Relaxed structures: Im-3m Cr(100) on P4/mmm NbRu(101)

3 cells of Cr(100) on 2 of NbRu(101), with [010] along [010]; the film is strained by +3.0% and +3.0% in the plane and −3.3% along its normal. The learned potential PET-MAD placed the film on the substrate, for up to three pairs of terminations. DFT then relaxed up to 6 Å on each side of the interface, with the rest of the substrate held and the rest of the film rigid, and the same atoms of each slab alone.

The interface (Cr24Nb12Ru12), relaxed in r2SCAN+rVV10:
48
Lattice="3.0387 0 0 0 9.118 0 0 0 38.4" pbc="T T F"
Nb 0.001 3.106 7.517
Nb 0.001 7.665 7.517
Ru 1.526 0.832 7.75
Ru 1.526 5.391 7.75
Ru 1.518 3.11 9.733
Ru 1.518 7.669 9.733
Nb 0.002 0.823 9.821
Nb 0.002 5.382 9.821
Ru 1.519 0.763 12.066
Nb 0 3.042 12.066
Ru 1.519 5.322 12.066
Nb 0 7.601 12.066
Nb 3.036 0.191 14.212
Nb 3.036 4.755 14.194
Ru 1.517 2.45 14.425
Ru 1.517 7.018 14.434
Nb 3.035 2.415 16.532
Ru 1.515 4.723 16.511
Nb 3.035 7.037 16.548
Ru 1.515 0.164 16.635
Ru 1.515 2.553 18.608
Ru 1.515 6.931 18.625
Nb 3.033 4.735 18.796
Nb 3.031 0.19 19.016
Cr 1.508 1.688 20.934
Cr 1.508 7.873 20.938
Cr 1.51 4.788 20.972
Cr 3.027 0.225 22.305
Cr 3.028 3.266 22.326
Cr 3.028 6.308 22.329
Cr 1.508 1.746 23.825
Cr 1.508 4.787 23.828
Cr 1.507 7.83 23.828
Cr 3.026 0.23 25.276
Cr 3.027 3.265 25.283
Cr 3.027 6.312 25.284
Cr 1.507 1.75 26.776
Cr 1.507 4.789 26.776
Cr 1.507 7.828 26.776
Cr 3.026 0.23 28.203
Cr 3.026 3.269 28.203
Cr 3.026 6.309 28.203
Cr 1.507 1.75 29.63
Cr 1.507 4.789 29.63
Cr 1.507 7.828 29.63
Cr 3.026 0.23 31.057
Cr 3.026 3.269 31.057
Cr 3.026 6.309 31.057

The strained slab of Im-3m Cr(100) alone (Cr24), relaxed in r2SCAN+rVV10:
24
Lattice="3.0387 0 0 0 9.118 0 0 0 23.04" pbc="T T F"
Cr 1.511 1.751 6.362
Cr 1.511 4.79 6.362
Cr 1.511 7.83 6.362
Cr 3.031 0.231 7.792
Cr 3.031 3.271 7.792
Cr 3.031 6.31 7.792
Cr 1.511 1.751 9.286
Cr 1.511 4.79 9.286
Cr 1.511 7.83 9.286
Cr 3.031 0.231 10.75
Cr 3.031 3.271 10.75
Cr 3.031 6.31 10.75
Cr 1.511 1.751 12.233
Cr 1.511 4.79 12.233
Cr 1.511 7.83 12.233
Cr 3.031 0.231 13.66
Cr 3.031 3.271 13.66
Cr 3.031 6.31 13.66
Cr 1.511 1.751 15.087
Cr 1.511 4.79 15.087
Cr 1.511 7.83 15.087
Cr 3.031 0.231 16.514
Cr 3.031 3.271 16.514
Cr 3.031 6.31 16.514
